Relaxed crystal structures

Y3Cu4Si4 (Immm), relaxed in r2SCAN+rVV10:
{"group": "Immm", "cell": {"a": 4.12, "b": 6.506, "c": 13.622}, "sites": [["Y", "2a", 0, 0, 0], ["Y", "4j", 0.5, 0, 0.3694], ["Cu", "8l", 0, 0.3107, 0.3315], ["Si", "4h", 0, 0.1843, 0.5], ["Si", "4i", 0, 0, 0.2159]]}

CaSi2 (P6/mmm), relaxed in r2SCAN+rVV10:
{"group": "P6/mmm", "cell": {"a": 4.031, "c": 4.294}, "sites": [["Ca", "1a", 0, 0, 0], ["Si", "2d", "1/3", "2/3", 0.5]]}

Y2CoSi2 (C2/m), relaxed in r2SCAN+rVV10:
{"group": "C2/m", "cell": {"a": 10.385, "b": 4.143, "c": 9.97, "beta": 119.15}, "sites": [["Y", "4i", 0.0007, 0, 0.3277], ["Y", "4i", 0.188, 0, 0.1029], ["Co", "4i", 0.2719, 0, 0.626], ["Si", "4i", 0.3457, 0, 0.4354], ["Si", "4i", 0.4984, 0, 0.1262]]}

Y2CoSi2 (C2/m), relaxed in PBEsol:
{"group": "C2/m", "cell": {"a": 10.356, "b": 4.085, "c": 9.895, "beta": 119.41}, "sites": [["Y", "4i", -0.0017, 0, 0.3281], ["Y", "4i", 0.1864, 0, 0.1055], ["Co", "4i", 0.2734, 0, 0.6202], ["Si", "4i", 0.3468, 0, 0.4331], ["Si", "4i", 0.4958, 0, 0.1275]]}

Y4Ni2InSi4 (C2/m), relaxed in r2SCAN+rVV10:
{"group": "C2/m", "cell": {"a": 15.229, "b": 4.167, "c": 6.921, "beta": 108.76}, "sites": [["Y", "4i", 0.345, 0, 0.0613], ["Y", "4i", 0.4099, 0, 0.6132], ["Ni", "4i", 0.2141, 0, 0.6473], ["In", "2a", 0, 0, 0], ["Si", "4i", 0.0638, 0, 0.6551], ["Si", "4i", 0.2101, 0, 0.2878]]}

CaYSi2 (Amm2), relaxed in r2SCAN+rVV10:
{"group": "Amm2", "cell": {"a": 3.833, "b": 4.376, "c": 10.635}, "sites": [["Ca", "2a", 0, 0, 0], ["Y", "2b", 0.5, 0, 0.2811], ["Si", "2a", 0, 0, 0.7166], ["Si", "2b", 0.5, 0, 0.5725]]}

CaYSi2 (Pmmn), relaxed in r2SCAN+rVV10:
{"group": "Pmmn", "origin": 2, "cell": {"a": 3.839, "b": 4.367, "c": 10.684}, "sites": [["Y", "2b", 0.25, 0.75, 0.8921], ["Ca", "2a", 0.25, 0.25, 0.3896], ["Si", "2b", 0.25, 0.75, 0.1695], ["Si", "2a", 0.25, 0.25, 0.6868]]}
